Relaxed structures: F-43m BeTe(110) on Pnma SrHfO3(010)

3 cells of BeTe(110) on 2 of SrHfO3(010), with [001] along [001]; the film is strained by +2.1% and −3.5% in the plane and −0.1% along its normal. The learned potential PET-MAD placed the film on the substrate, for up to three pairs of terminations. DFT then relaxed up to 6 Å on each side of the interface, with the rest of the substrate held and the rest of the film rigid, and the same atoms of each slab alone.

The interface (30 Be, 20 Hf, 60 O, 20 Sr and 30 Te atoms), relaxed in r2SCAN+rVV10:
160
Lattice="5.7614 0 0 0 11.558 0 0 0 51.84" pbc="T T F"
O 3.241 2.734 6.593
O 5.402 5.622 6.593
O 3.241 8.513 6.593
O 5.402 11.401 6.593
Sr 2.999 0.218 6.733
Sr 5.648 3.11 6.737
Sr 2.999 5.997 6.733
Sr 5.648 8.889 6.737
O 1.177 1.712 8.355
O 1.706 4.602 8.355
O 1.177 7.491 8.355
O 1.706 10.381 8.355
Hf 0.015 0.022 8.588
Hf 2.866 2.91 8.588
Hf 0.015 5.801 8.588
Hf 2.866 8.689 8.588
O 4.068 1.192 8.876
O 4.577 4.08 8.876
O 4.068 6.971 8.876
O 4.577 9.859 8.876
O 0.386 0.096 10.671
Sr 5.743 2.741 10.688
O 2.497 2.986 10.671
Sr 2.902 5.629 10.687
O 0.386 5.875 10.671
Sr 5.743 8.52 10.688
O 2.497 8.765 10.671
Sr 2.902 11.408 10.687
O 4.139 1.263 12.411
O 4.503 4.152 12.411
O 4.139 7.042 12.411
O 4.503 9.931 12.411
Hf 0 0 12.703
Hf 2.881 2.889 12.703
Hf 0 5.779 12.703
Hf 2.881 8.668 12.703
O 1.258 1.627 12.994
O 1.622 4.516 12.994
O 1.258 7.406 12.994
O 1.622 10.295 12.994
Sr 2.851 0.141 14.739
O 3.273 2.81 14.739
Sr 0.03 3.031 14.739
O 5.369 5.7 14.739
Sr 2.851 5.92 14.739
O 3.273 8.589 14.739
Sr 0.03 8.81 14.739
O 5.369 11.479 14.739
O 1.258 1.627 16.485
O 1.622 4.516 16.485
O 1.258 7.406 16.485
O 1.622 10.295 16.485
Hf 0 0 16.776
Hf 2.881 2.889 16.776
Hf 0 5.779 16.776
Hf 2.881 8.668 16.776
O 4.139 1.263 17.067
O 4.503 4.152 17.067
O 4.139 7.042 17.067
O 4.503 9.931 17.067
O 0.393 0.079 18.812
Sr 5.731 2.748 18.812
O 2.488 2.969 18.812
Sr 2.91 5.638 18.812
O 0.393 5.858 18.812
Sr 5.731 8.527 18.812
O 2.488 8.748 18.812
Sr 2.91 11.417 18.812
O 4.187 1.307 20.495
O 4.474 4.181 20.531
O 4.167 7.053 20.499
O 4.475 9.955 20.636
Hf 0.018 -0.001 20.849
Hf 2.901 2.877 20.83
Hf 5.743 5.766 20.841
Hf 2.863 8.638 20.846
O 1.341 1.589 21.087
O 1.267 7.35 21.094
O 1.594 10.253 21.124
O 1.568 4.46 21.162
O 5.364 0.272 22.85
Sr 0.084 2.917 22.83
O 3.289 8.372 22.848
Sr 5.721 8.7 22.831
Sr 2.897 0.096 22.855
O 3.369 2.871 22.926
Sr 2.793 5.84 22.87
O 5.273 5.749 22.963
O 1.443 10.132 24.108
O 1.423 1.471 24.421
O 1.369 7.278 24.359
O 1.416 4.352 24.471
O 4.351 10.086 24.643
Hf 2.791 8.783 24.777
Hf 0.033 11.5 24.817
Hf 2.8 2.877 24.879
Hf 0.06 5.832 24.912
O 4.206 1.242 25.506
O 4.227 4.446 25.567
O 4.398 7.362 25.564
Be 3.567 0.886 26.911
Be 3.638 4.554 27.032
Be 4.002 7.482 27.021
Te 1.923 10.522 27.107
Te 1.911 6.389 27.335
Te 2.084 2.709 27.563
Te 4.912 0.66 29.119
Te 4.945 8.355 29.114
Be 0.655 10.326 29.145
Te 4.936 4.561 29.213
Be 0.54 2.599 29.381
Be 0.654 6.45 29.363
Be 3.51 0.648 31.151
Be 3.498 4.516 31.196
Be 3.516 8.382 31.157
Te 2.033 10.288 31.17
Te 2.051 2.582 31.262
Te 2.08 6.454 31.266
Te 4.922 0.666 33.185
Be 0.622 2.59 33.186
Te 4.922 4.519 33.185
Be 0.622 6.443 33.186
Te 4.922 8.371 33.185
Be 0.622 10.296 33.186
Be 3.503 0.664 35.18
Te 2.041 2.592 35.179
Be 3.503 4.517 35.18
Te 2.041 6.445 35.179
Be 3.503 8.369 35.18
Te 2.041 10.298 35.179
Te 4.922 0.666 37.173
Be 0.622 2.59 37.174
Te 4.922 4.519 37.173
Be 0.622 6.443 37.174
Te 4.922 8.371 37.173
Be 0.622 10.296 37.174
Be 3.503 0.664 39.168
Te 2.041 2.592 39.167
Be 3.503 4.517 39.168
Te 2.041 6.445 39.167
Be 3.503 8.369 39.168
Te 2.041 10.298 39.167
Be 0.611 2.593 41.134
Be 0.611 6.446 41.134
Be 0.611 10.298 41.134
Te 4.911 0.667 41.158
Te 4.911 4.519 41.158
Te 4.911 8.372 41.158
Te 2.047 2.594 43.118
Te 2.047 6.447 43.118
Te 2.047 10.299 43.118
Be 3.514 0.668 43.201
Be 3.514 4.52 43.201
Be 3.514 8.373 43.201
Be 0.209 2.591 44.622
Be 0.209 6.443 44.622
Be 0.209 10.296 44.622
Te 4.811 0.665 45.275
Te 4.811 4.517 45.275
Te 4.811 8.37 45.275

The strained slab of F-43m BeTe(110) alone (30 Be and 30 Te atoms), relaxed in r2SCAN+rVV10:
60
Lattice="5.7614 0 0 0 11.558 0 0 0 32" pbc="T T F"
Te 1.95 2.565 6.901
Te 1.95 6.418 6.901
Te 1.95 10.273 6.901
Be 3.11 0.64 7.552
Be 3.109 4.491 7.553
Be 3.108 8.345 7.555
Be 0.653 2.569 8.976
Be 0.653 6.422 8.976
Be 0.653 10.275 8.976
Te 4.947 0.643 9.056
Te 4.947 4.496 9.057
Te 4.947 8.349 9.057
Be 3.514 0.642 11.042
Te 2.052 2.568 11.018
Be 3.514 4.494 11.042
Te 2.053 6.421 11.018
Be 3.514 8.347 11.043
Te 2.052 10.274 11.018
Te 4.944 0.641 13.009
Be 0.645 2.566 13.01
Te 4.944 4.494 13.009
Be 0.645 6.418 13.01
Te 4.944 8.347 13.009
Be 0.645 10.271 13.01
Be 3.525 0.639 15.004
Te 2.064 2.568 15.003
Be 3.525 4.492 15.004
Te 2.064 6.421 15.003
Be 3.525 8.345 15.004
Te 2.064 10.273 15.003
Te 4.944 0.641 16.997
Be 0.645 2.566 16.998
Te 4.944 4.494 16.997
Be 0.645 6.418 16.998
Te 4.944 8.347 16.997
Be 0.645 10.271 16.998
Be 3.525 0.639 18.992
Te 2.064 2.568 18.991
Be 3.525 4.492 18.992
Te 2.064 6.421 18.991
Be 3.525 8.345 18.992
Te 2.064 10.273 18.991
Te 4.933 0.642 20.982
Be 0.634 2.568 20.959
Te 4.933 4.495 20.982
Be 0.634 6.421 20.959
Te 4.933 8.348 20.982
Be 0.634 10.274 20.959
Te 2.069 2.569 22.942
Te 2.069 6.422 22.942
Te 2.069 10.275 22.942
Be 3.536 0.643 23.025
Be 3.536 4.496 23.025
Be 3.536 8.348 23.025
Be 0.231 2.566 24.446
Be 0.231 6.419 24.446
Be 0.231 10.271 24.446
Te 4.833 0.64 25.099
Te 4.833 4.493 25.099
Te 4.833 8.345 25.099

The interface (30 Be, 20 Hf, 60 O, 20 Sr and 30 Te atoms), relaxed in r2SCAN+rVV10:
160
Lattice="5.7614 0 0 0 11.558 0 0 0 53.76" pbc="T T F"
O 4.414 4.239 7.249
O 4.414 10.018 7.249
O 4.234 1.351 7.256
O 4.234 7.13 7.256
Hf 5.706 0.008 7.505
Hf 2.937 2.899 7.505
Hf 5.706 5.787 7.505
Hf 2.937 8.678 7.505
O 1.383 1.493 7.686
O 1.503 4.384 7.687
O 1.383 7.272 7.686
O 1.503 10.163 7.687
Sr 2.836 0.076 9.318
Sr 0.044 2.965 9.315
Sr 2.836 5.855 9.318
Sr 0.044 8.744 9.315
O 3.25 2.837 9.444
O 5.396 5.722 9.443
O 3.25 8.616 9.444
O 5.396 11.501 9.443
O 1.238 1.646 11.185
O 1.643 4.537 11.188
O 1.238 7.425 11.185
O 1.643 10.316 11.188
Hf 2.87 2.878 11.49
Hf 0.008 5.767 11.491
Hf 2.87 8.657 11.49
Hf 0.008 11.546 11.491
O 4.139 1.263 11.768
O 4.503 4.152 11.768
O 4.139 7.042 11.768
O 4.503 9.931 11.768
O 0.393 0.079 13.514
Sr 5.731 2.748 13.514
O 2.488 2.969 13.514
Sr 2.91 5.638 13.514
O 0.393 5.858 13.514
Sr 5.731 8.527 13.514
O 2.488 8.748 13.514
Sr 2.91 11.417 13.514
O 4.139 1.263 15.259
O 4.503 4.152 15.259
O 4.139 7.042 15.259
O 4.503 9.931 15.259
Hf 0 0 15.55
Hf 2.881 2.889 15.55
Hf 0 5.779 15.55
Hf 2.881 8.668 15.55
O 1.258 1.627 15.841
O 1.622 4.516 15.841
O 1.258 7.406 15.841
O 1.622 10.295 15.841
Sr 2.851 0.141 17.587
O 3.273 2.81 17.587
Sr 0.03 3.031 17.587
O 5.369 5.7 17.587
Sr 2.851 5.92 17.587
O 3.273 8.589 17.587
Sr 0.03 8.81 17.587
O 5.369 11.479 17.587
O 1.258 1.627 19.332
O 1.622 4.516 19.332
O 1.258 7.406 19.332
O 1.622 10.295 19.332
Hf 0 0 19.623
Hf 2.881 2.889 19.623
Hf 0 5.779 19.623
Hf 2.881 8.668 19.623
O 4.139 1.263 19.915
O 4.503 4.152 19.915
O 4.139 7.042 19.915
O 4.503 9.931 19.915
O 0.388 0.19 21.649
Sr 2.894 5.655 21.631
Sr 5.741 8.503 21.629
O 2.457 8.725 21.608
Sr 2.909 11.401 21.642
Sr 5.719 2.756 21.663
O 2.51 2.98 21.728
O 0.388 5.785 21.659
O 4.111 7.013 23.349
O 4.53 9.925 23.28
O 4.059 1.223 23.53
O 4.546 4.069 23.543
Hf 2.897 8.702 23.643
Hf 0.014 0.009 23.745
Hf 2.854 2.884 23.738
Hf 5.758 5.807 23.745
O 1.69 10.366 23.822
O 1.238 7.447 23.928
O 1.2 1.709 24.109
O 1.667 4.548 24.109
Sr 2.925 6.145 25.601
O 3.274 8.675 25.618
Sr 5.693 8.784 25.641
Sr 3.003 11.486 25.567
Sr 5.735 3.227 25.702
O 5.301 5.801 25.687
O 5.377 11.213 25.655
O 3.28 2.746 26.012
Be 2.859 2.768 27.425
Te 1.738 0.852 28.442
Te 1.803 4.727 28.431
Te 1.857 8.569 28.539
Be 3.027 6.611 29.109
Be 3.016 10.547 29.083
Te 4.763 2.797 30.401
Be 0.502 0.977 30.568
Be 0.512 4.612 30.553
Te 4.852 6.612 30.581
Be 0.49 8.576 30.578
Te 4.84 10.535 30.574
Te 1.948 0.893 32.532
Be 3.458 2.802 32.466
Te 1.948 4.707 32.528
Te 1.936 8.58 32.544
Be 3.384 6.638 32.561
Be 3.384 10.521 32.56
Be 0.522 0.88 34.519
Te 4.822 2.809 34.517
Be 0.522 4.733 34.519
Te 4.822 6.661 34.517
Be 0.522 8.586 34.519
Te 4.822 10.514 34.517
Te 1.941 0.882 36.511
Be 3.403 2.807 36.512
Te 1.941 4.735 36.511
Be 3.403 6.659 36.512
Te 1.941 8.588 36.511
Be 3.403 10.512 36.512
Be 0.522 0.88 38.506
Te 4.822 2.809 38.505
Be 0.522 4.733 38.506
Te 4.822 6.661 38.505
Be 0.522 8.586 38.506
Te 4.822 10.514 38.505
Te 1.941 0.882 40.499
Be 3.403 2.807 40.5
Te 1.941 4.735 40.499
Be 3.403 6.659 40.5
Te 1.941 8.588 40.499
Be 3.403 10.512 40.5
Be 0.511 0.883 42.467
Te 4.811 2.809 42.491
Be 0.511 4.735 42.467
Te 4.811 6.662 42.491
Be 0.511 8.588 42.467
Te 4.811 10.515 42.491
Te 1.946 0.884 44.451
Be 3.413 2.81 44.533
Te 1.946 4.737 44.451
Be 3.413 6.663 44.533
Te 1.946 8.589 44.451
Be 3.413 10.515 44.533
Be 0.108 0.88 45.955
Be 0.108 4.733 45.955
Be 0.108 8.586 45.955
Te 4.711 2.807 46.607
Te 4.711 6.66 46.607
Te 4.711 10.512 46.607
